Relaxed crystal structures

Cs3FeBr5 (I4/mcm), relaxed in r2SCAN+rVV10:
{"group": "I4/mcm", "cell": {"a": 9.513, "c": 14.981}, "sites": [["Cs", "4a", 0, 0, 0.25], ["Cs", "8h", 0.156, 0.656, 0], ["Fe", "4b", 0, 0.5, 0.25], ["Br", "4c", 0, 0, 0], ["Br", "16l", 0.1477, 0.6477, 0.3428]]}

Cs3Mo2Br9 (R3m), relaxed in r2SCAN+rVV10:
{"group": "R3m", "cell": {"a": 7.534, "c": 28.431}, "sites": [["Cs", "3a", 0, 0, 0.998], ["Cs", "3a", 0, 0, 0.2321], ["Cs", "3a", 0, 0, 0.7815], ["Mo", "3a", 0, 0, 0.3887], ["Mo", "3a", 0, 0, 0.5098], ["Br", "9b", 0.1632, 0.8368, 0.3403], ["Br", "9b", 0.8414, 0.1586, 0.4492], ["Br", "9b", 0.1654, 0.8346, 0.5565]]}

Cs3W2Br9 (R3m), relaxed in r2SCAN+rVV10:
{"group": "R3m", "cell": {"a": 7.64, "c": 26.903}, "sites": [["Cs", "3a", 0, 0, 0.998], ["Cs", "3a", 0, 0, 0.2353], ["Cs", "3a", 0, 0, 0.7845], ["W", "3a", 0, 0, 0.4031], ["W", "3a", 0, 0, 0.5006], ["Br", "9b", 0.158, 0.842, 0.3478], ["Br", "9b", 0.8272, 0.1728, 0.4517], ["Br", "9b", 0.159, 0.841, 0.5552]]}

CsNbBr3 (P-6m2), relaxed in r2SCAN+rVV10:
{"group": "P-6m2", "cell": {"a": 7.734, "c": 6.042}, "sites": [["Cs", "1e", "2/3", "1/3", 0], ["Cs", "1d", "1/3", "2/3", 0.5], ["Nb", "2g", 0, 0, 0.2328], ["Br", "3j", 0.1724, 0.8276, 0], ["Br", "3k", 0.8344, 0.1656, 0.5]]}

Cs3W2Br9 (R3m), relaxed in r2SCAN+rVV10:
{"group": "R3m", "cell": {"a": 7.581, "c": 27.416}, "sites": [["Cs", "3a", 0, 0, 0.998], ["Cs", "3a", 0, 0, 0.2358], ["Cs", "3a", 0, 0, 0.7845], ["W", "3a", 0, 0, 0.4006], ["W", "3a", 0, 0, 0.5031], ["Br", "9b", 0.1591, 0.8409, 0.3466], ["Br", "9b", 0.8314, 0.1686, 0.4518], ["Br", "9b", 0.1602, 0.8398, 0.5563]]}

Cs2MoBr4 (P4/mmm), relaxed in r2SCAN+rVV10:
{"group": "P4/mmm", "cell": {"a": 7.911, "c": 8.031}, "sites": [["Cs", "1c", 0.5, 0.5, 0], ["Cs", "1d", 0.5, 0.5, 0.5], ["Cs", "2e", 0, 0.5, 0.5], ["Mo", "2g", 0, 0, 0.134], ["Br", "8r", 0.2259, 0.2259, 0.2258]]}

Cs3W2Br9 (R3m), relaxed in r2SCAN+rVV10:
{"group": "R3m", "cell": {"a": 7.53, "c": 28.424}, "sites": [["Cs", "3a", 0, 0, 0.998], ["Cs", "3a", 0, 0, 0.2328], ["Cs", "3a", 0, 0, 0.7818], ["W", "3a", 0, 0, 0.3889], ["W", "3a", 0, 0, 0.5103], ["Br", "9b", 0.1632, 0.8368, 0.3407], ["Br", "9b", 0.8428, 0.1572, 0.4495], ["Br", "9b", 0.1655, 0.8345, 0.5567]]}
